Relaxed surfaces of AlTa3 (Pm-3n)

Miller indices refer to the conventional cell with roughly a = 5.2 Å. A slab's termination, or an adsorbate's site, needn't be the most stable one. Unless it was free, the lattice is the bulk crystal's, which may come from another functional.

A (100) slab (12 Al and 36 Ta atoms), relaxed in r2SCAN+rVV10:
48
Lattice="7.3076 0 0 0 7.3076 0 0 0 30.4017" pbc="T T F"
Ta 1.827 1.827 7.546
Al 3.651 0.003 8.726
Al 0.003 3.651 8.726
Ta 6.484 0.968 8.903
Ta 4.477 2.686 8.903
Ta 2.686 4.477 8.903
Ta 0.968 6.484 8.903
Ta 5.481 5.481 9.854
Ta 1.827 1.827 10.03
Ta 4.585 0.902 11.308
Ta 6.376 2.751 11.308
Ta 0.902 4.585 11.308
Ta 2.751 6.376 11.308
Al 3.664 3.664 11.385
Al 7.298 7.298 11.385
Ta 5.481 5.481 12.573
Ta 1.827 1.827 12.663
Ta 6.395 0.912 13.903
Ta 4.566 2.742 13.903
Al 7.306 3.655 13.897
Ta 2.742 4.566 13.903
Ta 0.912 6.395 13.903
Al 3.655 7.306 13.897
Ta 1.827 1.827 15.231
Ta 5.481 5.481 15.17
Al 0.001 0.001 16.505
Ta 4.566 0.912 16.499
Ta 6.396 2.741 16.499
Al 3.652 3.652 16.505
Ta 0.912 4.566 16.499
Ta 2.741 6.396 16.499
Ta 5.481 5.481 17.739
Ta 1.827 1.827 17.828
Al 3.644 0.01 19.017
Al 0.01 3.644 19.017
Ta 6.405 0.932 19.094
Ta 4.556 2.722 19.094
Ta 2.722 4.556 19.094
Ta 0.932 6.405 19.094
Ta 5.481 5.481 20.371
Ta 1.827 1.827 20.548
Ta 4.621 0.823 21.499
Ta 6.34 2.83 21.499
Ta 0.823 4.621 21.499
Ta 2.83 6.34 21.499
Al 3.657 3.657 21.676
Al 7.304 7.304 21.676
Ta 5.481 5.481 22.856

A (100) slab (6 Al and 18 Ta atoms), relaxed in r2SCAN+rVV10 with the first 8 atoms held:
24
Lattice="5.1672 0 0 0 5.1672 0 0 0 29.1099" pbc="T T F"
Al 0 0 12.617
Ta 2.584 1.292 12.617
Ta 2.584 3.875 12.617
Ta 0 2.584 13.909
Ta 1.292 0 15.201
Ta 3.875 0 15.201
Al 2.584 2.584 15.201
Ta 0 2.584 16.493
Al 0 0 7.454
Ta 2.584 1.292 7.68
Ta 2.584 3.875 7.68
Ta 0 2.584 8.588
Ta 1.296 0 10.022
Ta 3.871 0 10.022
Al 2.584 2.584 10.111
Ta 0 2.584 11.331
Al 0 0 17.747
Ta 2.584 1.284 17.785
Ta 2.584 3.883 17.785
Ta 0 2.584 19.133
Ta 1.263 0 20.277
Ta 3.904 0 20.277
Al 2.584 2.584 20.372
Ta 0 2.584 21.58

A (211) slab (10 Al and 30 Ta atoms), relaxed in r2SCAN+rVV10:
40
Lattice="7.3076 0 0 0 8.9499 0 0 0 24.3928" pbc="T T F"
Ta 2.569 3.978 7.695
Ta 4.739 8.453 7.695
Ta 2.012 0.492 8.028
Al 7.266 2.844 8.041
Ta 5.295 4.967 8.028
Al 0.042 7.319 8.041
Ta 4.38 2.251 8.594
Ta 2.928 6.726 8.594
Ta 6.354 0.721 9.619
Ta 0.953 5.196 9.619
Ta 1.862 2.203 10.002
Ta 5.446 6.678 10.002
Al 3.615 4.461 10.184
Al 3.693 8.936 10.184
Ta 6.311 3.74 10.541
Ta 0.997 8.215 10.541
Ta 4.589 2.234 11.696
Ta 2.718 6.709 11.696
Al 0 1.492 12.196
Ta 1.731 3.729 12.196
Al 0 5.967 12.196
Ta 5.576 8.204 12.196
Ta 2.718 0.749 12.697
Ta 4.589 5.224 12.697
Ta 6.311 3.718 13.852
Ta 0.997 8.193 13.852
Al 3.615 2.997 14.209
Al 3.693 7.472 14.209
Ta 5.446 0.78 14.391
Ta 1.862 5.255 14.391
Ta 0.953 2.262 14.773
Ta 6.354 6.737 14.773
Ta 2.928 0.733 15.799
Ta 4.38 5.208 15.799
Al 0.042 0.139 16.351
Ta 5.295 2.491 16.364
Al 7.266 4.614 16.351
Ta 2.012 6.966 16.364
Ta 2.569 3.48 16.698
Ta 4.739 7.955 16.698

A (111) slab (16 Al and 48 Ta atoms), relaxed in r2SCAN+rVV10:
64
Lattice="7.3076 0 0 0 12.6571 0 0 0 26.8332" pbc="T T F"
Al 0.007 0.01 7.724
Ta 3.026 0.555 8.338
Ta 5.303 2.327 8.348
Ta 2.627 3.348 8.343
Ta 1.593 8.725 8.345
Ta 6.74 6.941 8.366
Ta 6.284 9.77 8.356
Al 7.3 4.218 9.035
Al 3.662 10.554 9.075
Ta 5.458 0.092 9.734
Ta 1.014 1.557 9.737
Ta 4.466 4.671 9.725
Ta 1.829 6.466 9.701
Ta 4.686 7.865 9.733
Ta 0.843 11.017 9.74
Al 3.653 2.101 10.565
Al 0.005 8.454 10.581
Ta 6.348 2.617 11.133
Ta 1.877 4.217 11.105
Ta 6.389 5.865 11.106
Ta 2.706 8.93 11.123
Ta 5.52 10.524 11.159
Ta 2.738 12.172 11.156
Al 3.657 6.334 11.945
Al 7.305 12.654 11.963
Ta 4.556 0.474 12.709
Ta 1.792 2.133 12.7
Ta 4.62 3.724 12.679
Ta 0.924 6.812 12.7
Ta 5.428 8.464 12.702
Ta 0.952 10.041 12.735
Al 0.008 4.224 13.406
Al 3.645 10.542 13.427
Ta 6.405 1.635 14.125
Ta 2.701 4.726 14.098
Ta 5.533 6.303 14.131
Ta 2.729 7.955 14.133
Ta 1.862 12.634 14.133
Ta 6.341 11.042 14.155
Al 3.657 2.112 14.87
Al 7.304 8.432 14.888
Ta 0.916 2.594 15.677
Ta 5.441 4.243 15.674
Ta 0.948 5.837 15.71
Ta 4.572 8.901 15.727
Ta 1.777 10.549 15.728
Ta 4.613 12.15 15.701
Al 0.001 0.009 16.268
Al 3.649 6.313 16.252
Ta 2.64 0.553 17.096
Ta 5.504 2.018 17.099
Ta 2.811 3.75 17.093
Ta 6.275 6.901 17.1
Ta 1.824 8.301 17.132
Ta 6.495 10.096 17.108
Al 7.299 4.213 17.758
Al 3.661 10.548 17.799
Ta 0.628 1.555 18.495
Ta 4.677 4.996 18.477
Ta 2.061 6.042 18.488
Ta 4.222 7.826 18.467
Ta 1.027 11.418 18.49
Ta 5.658 12.44 18.485
Al 3.647 2.099 19.11

A (210) slab (20 Al and 60 Ta atoms), relaxed in r2SCAN+rVV10:
80
Lattice="5.1672 0 0 0 23.1085 0 0 0 26.4543" pbc="T T F"
Al 0 22.964 7.616
Ta 0 16.339 8.22
Ta 0 4.707 8.275
Al 2.584 15.018 8.532
Ta 2.584 0.346 8.598
Al 2.584 3.361 8.563
Ta 2.584 11.772 8.599
Ta 2.584 6.218 8.698
Ta 2.584 17.834 8.685
Ta 1.348 9.182 8.817
Ta 3.819 9.182 8.817
Ta 1.325 20.789 8.822
Ta 3.842 20.789 8.822
Ta 0 2.274 9.15
Ta 0 13.966 9.234
Al 0 6.902 9.893
Al 0 18.487 9.887
Ta 0 11.494 10.142
Ta 0 23.105 10.372
Ta 2.584 13.248 10.735
Ta 1.292 16.153 10.842
Ta 3.875 16.153 10.842
Ta 2.584 1.676 10.863
Ta 1.295 4.589 10.852
Ta 3.873 4.589 10.852
Ta 2.584 7.532 10.9
Ta 2.584 19.095 10.933
Al 2.584 10.401 10.985
Al 2.584 21.966 11.027
Ta 0 9.234 11.537
Ta 0 20.772 11.585
Al 0 13.839 12.009
Al 0 2.299 12.057
Ta 0 6.923 12.707
Ta 0 18.481 12.714
Ta 2.584 14.473 13.131
Ta 2.584 2.899 13.171
Al 2.584 5.777 13.227
Ta 1.299 11.54 13.194
Ta 3.869 11.54 13.194
Al 2.584 17.331 13.227
Ta 1.299 0.014 13.26
Ta 3.869 0.014 13.26
Ta 2.584 8.655 13.284
Ta 2.584 20.19 13.324
Ta 0 4.631 13.747
Ta 0 16.182 13.74
Al 0 9.255 14.397
Al 0 20.823 14.445
Ta 0 2.32 14.917
Ta 0 13.891 14.87
Al 2.584 12.697 15.427
Al 2.584 1.153 15.469
Ta 2.584 15.568 15.521
Ta 2.584 4.022 15.554
Ta 1.295 6.965 15.602
Ta 3.873 6.965 15.602
Ta 2.584 9.878 15.591
Ta 1.292 18.51 15.612
Ta 3.875 18.51 15.612
Ta 2.584 21.415 15.719
Ta 0 11.558 16.083
Ta 0 0.06 16.312
Al 0 4.652 16.562
Al 0 16.175 16.567
Ta 0 20.697 17.22
Ta 0 9.28 17.305
Ta 1.348 2.372 17.637
Ta 3.819 2.372 17.637
Ta 1.325 13.874 17.632
Ta 3.842 13.874 17.632
Ta 2.584 5.336 17.756
Ta 2.584 16.829 17.769
Al 2.584 8.193 17.891
Ta 2.584 11.209 17.857
Al 2.584 19.645 17.922
Ta 2.584 22.891 17.855
Ta 0 6.847 18.179
Ta 0 18.324 18.234
Al 0 11.698 18.838

A (110) slab (6 Al and 18 Ta atoms), relaxed in r2SCAN+rVV10 with the first 8 atoms held:
24
Lattice="5.1672 0 0 0 7.3076 0 0 0 24.9479" pbc="T T F"
Al 0 0 11.104
Al 2.584 3.654 11.104
Ta 2.584 0.913 12.017
Ta 0 2.74 12.017
Ta 1.292 5.481 12.931
Ta 3.875 5.481 12.931
Ta 0 0.913 13.844
Ta 2.584 2.74 13.844
Al 0 3.787 7.635
Al 2.584 7.174 7.635
Ta 2.584 4.443 8.413
Ta 0 6.519 8.413
Ta 1.292 1.827 9.268
Ta 3.875 1.827 9.268
Ta 0 4.643 10.242
Ta 2.584 6.318 10.242
Al 0 3.68 14.705
Al 2.584 7.281 14.705
Ta 2.584 4.584 15.851
Ta 0 6.377 15.851
Ta 1.292 1.827 16.425
Ta 3.875 1.827 16.425
Ta 0 4.257 17.342
Ta 2.584 6.704 17.342

A (221) slab (24 Al and 72 Ta atoms), relaxed in r2SCAN+rVV10:
96
Lattice="11.5543 0 0 -4.6217 13.8651 0 0 0 25.2344" pbc="T T F"
Ta 1.825 1.226 7.674
Al 4.646 1.558 7.659
Ta -0.443 8.106 7.687
Ta -1.446 5.58 8.128
Ta -3.75 12.513 8.102
Ta 10.672 0.831 8.403
Al 5.881 5.745 8.444
Ta 8.393 7.786 8.398
Ta 3.518 4.204 8.464
Ta 1.159 11.269 8.469
Al 3.576 12.719 8.453
Ta 1.039 6.068 8.929
Ta -1.255 13.038 8.865
Ta 6.524 2.945 9.189
Ta 0.719 3.057 9.224
Ta 4.176 9.861 9.232
Ta -1.533 9.988 9.169
Al 9.296 3.125 9.314
Al 6.981 10.058 9.307
Ta 3.457 6.868 9.662
Ta 1.138 13.835 9.671
Ta 1.162 9.062 9.911
Ta 3.397 2.144 10.019
Ta 5.82 12.609 10.045
Ta 8.131 5.699 10.05
Al 1.184 0.397 10.192
Al -1.11 7.356 10.202
Ta 8.091 0.807 10.484
Ta 5.757 7.735 10.475
Ta 5.18 4.518 10.812
Ta 2.859 11.433 10.799
Ta -0.557 4.682 10.885
Ta -2.855 11.601 10.871
Al 2.329 4.624 10.977
Al 0.012 11.549 10.958
Ta 10.416 1.519 11.317
Ta 8.117 8.453 11.31
Ta 5.704 10.594 11.747
Ta 3.527 0.21 11.774
Al 5.793 1.924 11.773
Ta 8.019 3.675 11.758
Ta 1.214 7.142 11.774
Al 3.472 8.839 11.78
Ta 1.125 2.349 12.227
Ta -1.177 9.305 12.228
Ta 4.094 6.179 12.56
Al 6.929 6.168 12.619
Ta 1.788 13.105 12.555
Al 4.625 13.089 12.615
Ta -1.788 6.153 12.68
Ta -4.094 13.078 12.674
Ta 3.497 3.043 13.007
Ta 1.177 9.952 13.006
Ta 8.157 1.717 13.476
Al 10.383 3.468 13.461
Ta 1.094 5.182 13.46
Ta 5.85 8.663 13.487
Al -3.472 10.418 13.454
Ta -1.214 12.115 13.461
Ta 5.76 3.873 13.917
Ta 3.437 10.804 13.924
Ta 5.179 0.71 14.35
Al 2.292 0.768 14.257
Al -0.012 7.708 14.276
Ta 10.996 0.874 14.422
Ta 2.855 7.656 14.363
Ta 8.695 7.824 14.436
Ta 8.085 4.585 14.751
Ta 5.798 11.522 14.76
Al 3.438 4.995 15.042
Al 1.11 11.901 15.033
Ta 1.225 3.248 15.215
Ta 5.734 6.648 15.189
Ta 3.423 13.558 15.184
Ta -1.162 10.195 15.324
Ta -1.138 5.422 15.563
Ta -3.457 12.389 15.573
Al 6.88 2.267 15.92
Al 4.574 9.199 15.927
Ta 3.902 2.335 16.01
Ta 9.652 2.447 16.046
Ta 7.378 9.396 16.002
Ta 1.533 9.269 16.065
Ta -1.039 13.189 16.306
Ta 1.255 6.219 16.37
Ta 1.104 1.188 16.77
Ta 5.504 4.561 16.832
Al 7.979 6.538 16.782
Ta -1.159 7.988 16.765
Ta 3.162 11.472 16.836
Al 5.674 13.512 16.79
Ta 3.75 6.744 17.132
Ta 1.446 13.677 17.106
Ta 0.443 11.151 17.547
Al -0.024 3.834 17.575
Ta 2.796 4.166 17.56

A (310) slab (28 Al and 84 Ta atoms), relaxed in r2SCAN+rVV10:
112
Lattice="5.1672 0 0 0 32.6804 0 0 0 26.3381" pbc="T T F"
Ta 2.584 16.875 7.832
Ta 1.315 30.132 7.803
Ta 3.852 30.132 7.803
Ta 2.584 0.028 7.91
Ta 0 4.587 8.081
Al 2.584 3.242 8.214
Al 2.584 19.668 8.186
Ta 0 21.018 8.162
Al 0 11.24 8.342
Al 0 27.662 8.372
Ta 0 18.441 8.649
Ta 2.584 6.014 8.722
Ta 2.584 22.469 8.748
Ta 0 2.11 8.768
Ta 1.329 8.919 9.246
Ta 3.838 8.919 9.246
Ta 1.326 25.319 9.343
Ta 3.842 25.319 9.343
Ta 2.584 11.57 9.389
Ta 2.584 28.068 9.419
Ta 0 32.234 9.434
Ta 0 16.008 9.487
Al 2.584 14.662 9.753
Al 0 6.499 10.009
Al 0 22.906 10.081
Al 2.584 31.007 10.063
Ta 2.584 1.206 10.183
Ta 0 13.446 10.216
Ta 2.584 17.585 10.164
Ta 0 29.763 10.382
Ta 1.288 20.451 10.643
Ta 3.88 20.451 10.643
Ta 1.289 4.063 10.656
Ta 3.878 4.063 10.656
Ta 2.584 6.955 11.121
Ta 0 11.01 11.087
Ta 2.584 23.317 11.176
Ta 0 27.355 11.253
Al 0 1.617 11.521
Al 0 17.985 11.47
Al 2.584 9.791 11.59
Al 2.584 26.164 11.707
Ta 2.584 12.636 11.799
Ta 0 8.539 11.982
Ta 0 24.92 12.044
Ta 2.584 28.979 12.054
Ta 1.284 15.488 12.228
Ta 3.883 15.488 12.228
Ta 1.296 31.844 12.379
Ta 3.871 31.844 12.379
Ta 2.584 18.408 12.65
Ta 2.584 2.083 12.707
Ta 0 6.114 12.811
Ta 0 22.473 12.883
Al 0 13.064 13.085
Al 2.584 4.902 13.169
Al 2.584 21.242 13.169
Al 0 29.42 13.254
Ta 0 3.69 13.527
Ta 0 20.011 13.455
Ta 2.584 7.722 13.631
Ta 2.584 24.077 13.688
Ta 1.296 10.64 13.959
Ta 3.871 10.64 13.959
Ta 1.284 26.996 14.11
Ta 3.883 26.996 14.11
Ta 2.584 13.506 14.284
Ta 0 17.565 14.294
Ta 0 1.266 14.356
Ta 2.584 29.849 14.539
Al 2.584 16.321 14.631
Al 2.584 0.013 14.748
Al 0 8.187 14.817
Al 0 24.499 14.869
Ta 0 15.13 15.085
Ta 2.584 2.849 15.217
Ta 2.584 19.168 15.162
Ta 0 31.475 15.251
Ta 1.289 5.741 15.682
Ta 3.878 5.741 15.682
Ta 1.288 22.034 15.695
Ta 3.88 22.034 15.695
Ta 0 12.721 15.956
Ta 0 29.038 16.122
Ta 2.584 8.598 16.156
Ta 2.584 24.9 16.174
Al 0 3.305 16.33
Al 2.584 11.477 16.276
Al 0 19.578 16.257
Al 2.584 27.822 16.585
Ta 0 10.251 16.904
Ta 2.584 14.417 16.919
Ta 0 26.477 16.851
Ta 2.584 30.914 16.949
Ta 1.326 17.166 16.995
Ta 3.842 17.166 16.995
Ta 1.329 0.885 17.092
Ta 3.838 0.885 17.092
Ta 2.584 3.79 17.616
Ta 0 7.694 17.571
Ta 2.584 20.015 17.59
Ta 0 24.043 17.69
Al 0 14.823 17.966
Al 0 31.244 17.996
Al 2.584 6.562 18.124
Ta 0 21.467 18.177
Al 2.584 22.817 18.152
Ta 0 5.217 18.257
Ta 2.584 9.776 18.428
Ta 1.315 12.352 18.535
Ta 3.852 12.352 18.535
Ta 2.584 25.609 18.506

A (321) slab (16 Al and 48 Ta atoms), relaxed in r2SCAN+rVV10 with the first 24 atoms held:
64
Lattice="8.9499 0 0 2.9833 11.1625 0 0 0 25.6027" pbc="T T F"
Ta 8.204 4.983 11.248
Ta 6.712 7.774 11.248
Ta 2.237 1.196 11.593
Ta 3.729 6.777 11.593
Al 4.475 9.568 11.593
Al 8.95 9.568 11.593
Ta 8.204 0.199 11.938
Ta 6.712 2.99 11.938
Ta 5.221 0.997 12.629
Ta 3.729 3.787 12.629
Ta 0.746 2.791 12.974
Al 1.492 5.581 12.974
Al 5.967 5.581 12.974
Ta 2.237 8.372 12.974
Ta 8.204 7.375 13.319
Ta 6.712 10.166 13.319
Ta 5.221 8.173 14.01
Ta 3.729 10.963 14.01
Al 2.983 1.595 14.355
Al 7.458 1.595 14.355
Ta 8.204 4.385 14.355
Ta 9.696 9.966 14.355
Ta 5.221 3.389 14.7
Ta 3.729 6.179 14.7
Al 10.265 10.334 7.591
Al 5.945 10.469 7.637
Ta 8.385 1.77 7.683
Ta 9.74 7.326 7.79
Ta 5.055 1.171 7.869
Ta 3.984 3.86 8.053
Ta 9.533 4.485 8.466
Ta 2.275 1.927 8.609
Al 7.365 6.36 8.828
Ta 8.154 9.079 8.842
Ta 6.753 3.427 8.908
Al 2.985 6.355 8.959
Ta 5.097 8.286 9.163
Ta 3.715 11.004 9.224
Ta 6.688 0.662 9.842
Ta 11.199 8.934 9.893
Ta 5.236 5.157 10.222
Ta 6.767 10.783 10.224
Al 4.487 2.391 10.297
Al 8.963 2.395 10.289
Ta 2.24 4.158 10.497
Ta 9.647 6.998 10.546
Ta 2.235 4.166 15.375
Ta 9.67 7.012 15.466
Al 2.998 8.771 15.648
Al 7.445 8.818 15.599
Ta 6.69 6.085 15.657
Ta 5.191 0.425 15.87
Ta 0.699 2.128 15.973
Ta 5.366 10.689 16.171
Ta 8.158 0.186 16.616
Ta 6.876 2.933 16.682
Ta 3.593 2.27 16.927
Ta 5.253 7.924 17.04
Al 9.004 4.763 17.051
Al 4.688 4.866 17.086
Ta 2.461 6.448 17.246
Ta 9.648 9.149 17.25
Ta 7.884 7.282 17.833
Ta 7.115 9.932 18.024

A (211) slab (8 Al and 24 Ta atoms), relaxed in RPBE:
32
Lattice="7.4038 0 0 0 9.0678 0 0 0 22.3806" pbc="T T F"
Ta 1.081 2.519 7.702
Ta 6.323 7.053 7.702
Ta 5.76 3.532 8.028
Ta 1.644 8.066 8.028
Al 3.732 1.399 8.058
Al 3.672 5.933 8.058
Ta 6.659 0.783 8.625
Ta 0.745 5.317 8.625
Ta 2.731 3.765 9.61
Ta 4.673 8.298 9.61
Ta 1.825 0.726 10.037
Ta 5.579 5.26 10.037
Al 0.023 3.02 10.225
Al 7.38 7.554 10.225
Ta 4.699 2.298 10.598
Ta 2.705 6.832 10.598
Ta 6.407 0.725 11.783
Ta 0.997 5.259 11.783
Al 3.679 0.003 12.156
Al 3.725 4.537 12.156
Ta 1.877 2.297 12.343
Ta 5.527 6.831 12.343
Ta 6.433 3.792 12.771
Ta 0.971 8.326 12.771
Ta 4.447 2.239 13.756
Ta 2.957 6.773 13.756
Al 7.374 1.623 14.323
Al 0.03 6.157 14.323
Ta 2.058 4.025 14.352
Ta 5.346 8.559 14.352
Ta 2.621 0.504 14.679
Ta 4.783 5.037 14.679

A (211) slab with N added as an adsorbate (8 Al, 1 N and 24 Ta atoms), relaxed in RPBE with the first 16 atoms held:
33
Lattice="7.4038 0 0 0 9.0678 0 0 0 22.3806" pbc="T T F"
Ta 1.081 2.519 6.452
Ta 6.323 7.053 6.452
Al 3.732 1.399 6.808
Ta 5.76 3.532 6.778
Al 3.672 5.933 6.808
Ta 1.644 8.066 6.778
Ta 6.659 0.783 7.375
Ta 0.745 5.317 7.375
Ta 2.731 3.765 8.36
Ta 4.673 8.298 8.36
Ta 1.825 0.726 8.787
Ta 5.579 5.26 8.787
Al 0.023 3.02 8.975
Al 7.38 7.554 8.975
Ta 4.699 2.298 9.348
Ta 2.705 6.832 9.348
Ta 6.437 0.727 10.493
Ta 1.006 5.26 10.517
Al 3.715 4.538 10.919
Al 3.687 9.059 10.906
Ta 1.872 2.306 11.065
Ta 5.514 6.825 11.11
Ta 6.422 3.84 11.49
Ta 0.972 8.295 11.53
Ta 4.497 2.225 12.449
Ta 2.975 6.746 12.626
Al 7.328 1.681 13.072
Ta 2.073 3.924 13.134
Al 0.037 6.114 13.056
Ta 5.433 8.562 13.197
Ta 2.526 0.626 13.454
Ta 4.781 4.887 13.456
N 3.66 8.127 13.987
